Relaxed structures: Fm-3m Au(111) on Fm-3m K2PdCl6(111)

16 cells of Au(111) on 3 of K2PdCl6(111), with [1-10] along [1-21]; the film is strained by +1.3% and +1.3% in the plane and −1.8% along its normal. The learned potential PET-MAD placed the film on the substrate, for up to three pairs of terminations. DFT then relaxed up to 6 Å on each side of the interface, with the rest of the substrate held and the rest of the film rigid, and the same atoms of each slab alone.

The interface (Au80Cl72K24Pd12), relaxed in r2SCAN+rVV10:
188
Lattice="0 11.7823 0 -10.2037 -5.8911 0 0 0 44.8" pbc="T T F"
Cl -6.8 -1.905 6.642
Cl -8.45 0.95 6.645
Cl -5.149 0.952 6.643
Cl -1.647 0.95 6.645
Cl -10.201 3.986 6.642
Cl -3.398 3.986 6.642
Cl -8.55 6.844 6.643
Cl -5.048 6.841 6.645
Cl -1.747 6.844 6.643
K -10.198 -1.968 6.849
K -6.796 3.923 6.849
K -3.395 9.814 6.849
Pd -6.796 -0.002 7.969
Pd -10.197 5.889 7.969
Pd -3.395 5.889 7.969
Cl -10.201 -4.013 9.338
Cl -8.425 -0.945 9.336
Cl -5.167 -0.942 9.339
Cl -6.8 1.878 9.338
Cl -8.569 4.949 9.339
Cl -5.024 4.946 9.336
Cl -1.766 4.949 9.339
Cl -3.399 7.77 9.338
Cl -1.622 10.837 9.336
K -10.198 1.963 9.421
K -3.396 1.963 9.421
K -6.797 7.854 9.421
K -6.803 0 12.203
K 0 0 12.203
K -3.401 5.891 12.203
Cl -8.444 -2.98 12.252
Cl -5.161 -2.98 12.252
Cl -3.401 0.068 12.252
Cl -8.562 2.911 12.252
Cl -5.043 2.911 12.252
Cl -1.76 2.912 12.252
Cl -6.803 5.959 12.252
Cl 0 5.959 12.252
Cl -1.642 8.803 12.252
Pd -6.803 -3.927 13.592
Pd -3.401 1.964 13.592
Pd 0 7.855 13.592
Cl -8.444 -4.875 14.932
Cl -6.803 -2.032 14.932
Cl -8.562 1.016 14.932
Cl -5.043 1.016 14.932
Cl -1.76 1.016 14.932
Cl -3.401 3.859 14.932
Cl -5.161 6.907 14.932
Cl -1.642 6.907 14.932
Cl 0 9.75 14.932
K -3.401 -1.964 14.98
K -6.803 3.927 14.98
K 0 3.927 14.98
K -6.803 -3.927 17.758
Cl -8.562 -1.016 17.806
Cl -5.043 -1.016 17.806
Cl -1.76 -1.016 17.806
Cl -6.803 2.032 17.806
K -3.401 1.964 17.758
Cl 0 2.032 17.806
Cl -8.444 4.875 17.806
Cl -5.161 4.875 17.806
Cl -1.642 4.875 17.806
Cl -3.401 7.923 17.806
K 0 7.855 17.758
Pd -3.401 -1.964 19.146
Pd -6.803 3.927 19.146
Pd 0 3.927 19.146
Cl -8.562 -2.912 20.486
Cl -5.043 -2.912 20.486
Cl -3.401 -0.068 20.486
K -6.803 0 20.535
K 0 0 20.535
Cl -8.444 2.98 20.486
Cl -5.161 2.98 20.486
Cl -1.642 2.98 20.486
Cl -6.803 5.823 20.486
Cl 0 5.823 20.486
K -3.401 5.891 20.535
Cl -1.76 8.871 20.486
K -3.399 -1.961 23.143
K -6.809 3.938 23.178
K -0.001 3.913 23.177
Cl -8.573 -4.939 23.373
Cl -6.78 -1.917 23.391
Cl -8.422 0.933 23.425
Cl -1.668 0.919 23.44
Cl -5.142 0.974 23.409
Cl -3.419 4.006 23.39
Cl -5.018 6.881 23.424
Cl -1.73 6.856 23.416
Cl -0.032 9.857 23.426
Pd -6.784 -0.007 24.808
Pd -10.199 5.883 24.811
Pd -3.388 5.897 24.808
K -6.832 -3.939 25.675
K -10.166 1.939 25.7
K -3.406 2.004 25.691
Cl -10.185 -3.937 26.21
Cl -8.46 -1.004 26.236
Cl -5.129 -0.952 26.242
Cl -8.48 4.916 26.166
Cl -5.092 4.935 26.22
Cl -1.72 4.895 26.205
Cl -6.797 1.926 26.278
Cl -3.363 7.787 26.313
Cl -1.609 10.834 26.361
Au -8.306 -1.939 28.744
Au -0.667 2.476 28.743
Au -8.335 3.98 28.743
Au -5.763 5.423 28.745
Au -5.724 -0.484 28.794
Au -8.38 1.045 28.813
Au -5.772 2.468 28.754
Au -3.209 3.914 28.815
Au -0.671 5.433 28.753
Au -8.287 6.915 28.821
Au -3.218 6.923 28.809
Au -3.215 9.84 28.812
Au -0.689 11.309 28.823
Au -3.229 1.043 28.875
Au -5.811 8.362 28.861
Au -0.656 8.354 28.881
Au -10.032 -4.894 31.101
Au -7.503 -3.379 31.134
Au -10.022 -1.939 31.082
Au -4.917 -1.936 31.133
Au -7.456 -0.454 31.084
Au -2.378 -0.469 31.142
Au -10.022 0.969 31.138
Au -4.959 1.019 31.127
Au -7.482 2.507 31.096
Au -2.331 2.498 31.132
Au -4.929 3.936 31.102
Au -9.996 3.975 31.127
Au -7.448 5.425 31.106
Au -2.382 5.444 31.099
Au -4.924 6.866 31.118
Au -2.382 8.382 31.144
Au -9.183 -3.422 33.418
Au -6.632 -1.95 33.418
Au -9.183 -0.477 33.418
Au -4.081 -0.477 33.418
Au -6.632 0.996 33.418
Au -1.53 0.996 33.418
Au -9.183 2.469 33.418
Au -4.081 2.469 33.418
Au -6.632 3.941 33.418
Au -1.53 3.941 33.418
Au -9.183 5.414 33.418
Au -4.081 5.414 33.418
Au -6.632 6.887 33.418
Au -1.53 6.887 33.418
Au -4.081 8.36 33.418
Au -1.53 9.833 33.418
Au -8.333 -1.952 35.742
Au -5.782 -0.479 35.742
Au -8.333 0.994 35.742
Au -3.231 0.994 35.742
Au -5.782 2.467 35.742
Au -0.68 2.467 35.742
Au -8.333 3.939 35.742
Au -3.231 3.939 35.742
Au -5.782 5.412 35.742
Au -0.68 5.412 35.742
Au -8.333 6.885 35.742
Au -3.231 6.885 35.742
Au -5.782 8.358 35.742
Au -0.68 8.358 35.742
Au -3.231 9.831 35.742
Au -0.68 11.303 35.742
Au -10.032 -4.893 38.118
Au -7.481 -3.421 38.118
Au -10.032 -1.948 38.118
Au -4.93 -1.948 38.118
Au -7.481 -0.475 38.118
Au -2.379 -0.475 38.118
Au -10.032 0.998 38.118
Au -4.93 0.998 38.118
Au -7.481 2.471 38.118
Au -2.379 2.471 38.118
Au -10.032 3.943 38.118
Au -4.93 3.943 38.118
Au -7.481 5.416 38.118
Au -2.379 5.416 38.118
Au -4.93 6.889 38.118
Au -2.379 8.362 38.118

The strained slab of Fm-3m Au(111) alone (Au80), relaxed in r2SCAN+rVV10:
80
Lattice="0 11.7823 0 -10.2037 -5.8911 0 0 0 23.04" pbc="T T F"
Au -8.328 -1.947 6.87
Au -5.776 -0.476 6.87
Au -8.327 0.998 6.87
Au -3.225 0.997 6.87
Au -5.776 2.47 6.87
Au -0.676 2.472 6.87
Au -8.326 3.944 6.87
Au -3.226 3.944 6.87
Au -5.776 5.417 6.87
Au -0.674 5.416 6.87
Au -8.328 6.89 6.87
Au -3.225 6.89 6.87
Au -5.776 8.362 6.87
Au -0.673 8.361 6.87
Au -3.224 9.835 6.869
Au -0.674 11.308 6.87
Au -10.024 -4.878 9.213
Au -7.472 -3.405 9.213
Au -10.024 -1.933 9.214
Au -4.921 -1.933 9.213
Au -7.472 -0.46 9.213
Au -2.371 -0.46 9.213
Au -10.024 1.012 9.214
Au -4.922 1.012 9.214
Au -7.473 2.485 9.213
Au -2.371 2.485 9.213
Au -10.023 3.958 9.213
Au -4.922 3.958 9.213
Au -7.473 5.431 9.214
Au -2.371 5.43 9.213
Au -4.921 6.904 9.213
Au -2.37 8.377 9.214
Au -9.177 -3.407 11.521
Au -6.627 -1.934 11.521
Au -9.177 -0.461 11.521
Au -4.075 -0.461 11.521
Au -6.627 1.012 11.521
Au -1.525 1.012 11.521
Au -9.177 2.485 11.521
Au -4.075 2.485 11.521
Au -6.627 3.957 11.521
Au -1.525 3.957 11.521
Au -9.177 5.43 11.521
Au -4.075 5.43 11.521
Au -6.627 6.903 11.521
Au -1.525 6.903 11.521
Au -4.075 8.376 11.521
Au -1.525 9.848 11.521
Au -8.327 -1.936 13.845
Au -5.776 -0.463 13.845
Au -8.327 1.01 13.845
Au -3.225 1.01 13.845
Au -5.776 2.482 13.845
Au -0.674 2.482 13.845
Au -8.327 3.955 13.845
Au -3.225 3.955 13.845
Au -5.776 5.428 13.845
Au -0.674 5.428 13.845
Au -8.327 6.901 13.845
Au -3.225 6.901 13.845
Au -5.776 8.374 13.845
Au -0.674 8.374 13.845
Au -3.225 9.846 13.845
Au -0.674 11.319 13.845
Au -10.026 -4.877 16.222
Au -7.475 -3.405 16.222
Au -10.026 -1.932 16.222
Au -4.924 -1.932 16.222
Au -7.475 -0.459 16.222
Au -2.373 -0.459 16.222
Au -10.026 1.014 16.222
Au -4.924 1.014 16.222
Au -7.475 2.487 16.222
Au -2.373 2.487 16.222
Au -10.026 3.959 16.222
Au -4.924 3.959 16.222
Au -7.475 5.432 16.222
Au -2.373 5.432 16.222
Au -4.924 6.905 16.222
Au -2.373 8.378 16.222
